Relaxed crystal structures

TiVSbO6 (P42nm), relaxed in r2SCAN+U:
{"group": "P4_2nm", "cell": {"a": 4.622, "c": 9.145}, "sites": [["Sb", "2a", 0, 0, 0], ["Ti", "2a", 0, 0, 0.3388], ["V", "2a", 0, 0, 0.6664], ["O", "4c", 0.3035, 0.3035, 0.9951], ["O", "4c", 0.3019, 0.3019, 0.3359], ["O", "4c", 0.3059, 0.3059, 0.6672]]}

TiSnVO6 (P42nm), relaxed in r2SCAN+U:
{"group": "P4_2nm", "cell": {"a": 4.598, "c": 9.172}, "sites": [["Sn", "2a", 0, 0, 0], ["Ti", "2a", 0, 0, 0.3373], ["V", "2a", 0, 0, 0.667], ["O", "4c", 0.3126, 0.3126, -0.0005], ["O", "4c", 0.3004, 0.3004, 0.3258], ["O", "4c", 0.2929, 0.2929, 0.6718]]}

TiGe2V2O10 (P42/mnm), relaxed in r2SCAN+U:
{"group": "P4_2/mnm", "cell": {"a": 4.471, "c": 14.621}, "sites": [["Ti", "2a", 0, 0, 0], ["V", "4e", 0, 0, 0.1997], ["Ge", "4e", 0, 0, 0.4007], ["O", "4f", 0.3093, 0.3093, 0], ["O", "8j", 0.303, 0.303, 0.1977], ["O", "8j", 0.299, 0.299, 0.3994]]}

TiVSbO6 (P-421m), relaxed in r2SCAN+U:
{"group": "P-42_1m", "cell": {"a": 4.627, "c": 9.139}, "sites": [["Sb", "2c", 0, 0.5, 0.7491], ["Ti", "2c", 0, 0.5, 0.0898], ["V", "2c", 0, 0.5, 0.4168], ["O", "4e", 0.3035, 0.8035, 0.7586], ["O", "4e", 0.3051, 0.8051, 0.0819], ["O", "4e", 0.3028, 0.8028, 0.4134]]}

TiVSbO6 (Pca21), relaxed in r2SCAN+U:
{"group": "Pca2_1", "cell": {"a": 5.551, "b": 4.566, "c": 15.229}, "sites": [["Sb", "4a", 0.411, 0.75, 0.0833], ["Ti", "4a", 0.419, 0.7528, 0.4081], ["V", "4a", 0.4008, 0.7473, 0.7527], ["O", "4a", 0.646, 0.0129, 0.1386], ["O", "4a", 0.6266, 0.0234, 0.4742], ["O", "4a", 0.632, 0.0224, 0.8093], ["O", "4a", 0.6406, 0.479, 0.0276], ["O", "4a", 0.6383, 0.4848, 0.3661], ["O", "4a", 0.6256, 0.4671, 0.6943]]}
